Relaxed crystal structures

Ta2Nb2B3C (Cmcm), relaxed in PBE:
{"group": "Cmcm", "cell": {"a": 3.265, "b": 35.555, "c": 3.155}, "sites": [["Nb", "4c", 0, 0.4641, 0.25], ["Nb", "4c", 0, 0.0878, 0.25], ["Ta", "4c", 0, 0.8401, 0.25], ["Ta", "4c", 0, 0.7199, 0.25], ["B", "4c", 0, 0.0143, 0.25], ["B", "4c", 0, 0.3903, 0.25], ["B", "4c", 0, 0.6381, 0.25], ["C", "4c", 0, 0.7803, 0.25]]}

Nb4B3C (Cmcm), relaxed in PBE:
{"group": "Cmcm", "cell": {"a": 3.267, "b": 35.716, "c": 3.157}, "sites": [["Nb", "4c", 0, 0.4644, 0.25], ["Nb", "4c", 0, 0.0875, 0.25], ["Nb", "4c", 0, 0.8403, 0.25], ["Nb", "4c", 0, 0.7204, 0.25], ["B", "4c", 0, 0.0142, 0.25], ["B", "4c", 0, 0.3906, 0.25], ["B", "4c", 0, 0.6369, 0.25], ["C", "4c", 0, 0.7806, 0.25]]}

Ta5Nb5B7C3 (Amm2), relaxed in PBE:
{"group": "Amm2", "cell": {"a": 3.165, "b": 3.247, "c": 44.723}, "sites": [["Ta", "2b", 0.5, 0, 0.5283], ["Ta", "2a", 0, 0, 0.4714], ["Ta", "2a", 0, 0, 0.0693], ["Ta", "2b", 0.5, 0, 0.9303], ["Ta", "2b", 0.5, 0, 0.2245], ["Nb", "2b", 0.5, 0, 0.1269], ["Nb", "2a", 0, 0, 0.8727], ["Nb", "2a", 0, 0, 0.6741], ["Nb", "2a", 0, 0, 0.776], ["Nb", "2b", 0.5, 0, 0.3244], ["B", "2a", 0, 0, 0.0115], ["B", "2b", 0.5, 0, 0.9882], ["B", "2b", 0.5, 0, 0.5866], ["B", "2a", 0, 0, 0.413], ["B", "2a", 0, 0, 0.6093], ["B", "2b", 0.5, 0, 0.3906], ["B", "2a", 0, 0, 0.7245], ["C", "2b", 0.5, 0, 0.1752], ["C", "2b", 0.5, 0, 0.2755], ["C", "2a", 0, 0, 0.8251]]}

TaB (Fm-3m), relaxed in PBE:
{"group": "Fm-3m", "cell": {"a": 4.597}, "sites": [["Ta", "4a", 0, 0, 0], ["B", "4b", 0.5, 0.5, 0.5]]}

Ta3Nb4B5C3 (Imm2), relaxed in PBE:
{"group": "Imm2", "cell": {"a": 3.156, "b": 3.232, "c": 32.515}, "sites": [["Nb", "2a", 0, 0, 0], ["Nb", "2b", 0, 0.5, 0.5809], ["Nb", "2b", 0, 0.5, 0.419], ["Nb", "2b", 0, 0.5, 0.8541], ["Ta", "2b", 0, 0.5, 0.1459], ["Ta", "2b", 0, 0.5, 0.7151], ["Ta", "2b", 0, 0.5, 0.2863], ["B", "2a", 0, 0, 0.5282], ["B", "2a", 0, 0, 0.4719], ["B", "2b", 0, 0.5, 0.0576], ["B", "2b", 0, 0.5, 0.9426], ["B", "2b", 0, 0.5, 0.2156], ["C", "2b", 0, 0.5, 0.6476], ["C", "2b", 0, 0.5, 0.7858], ["C", "2b", 0, 0.5, 0.3532]]}
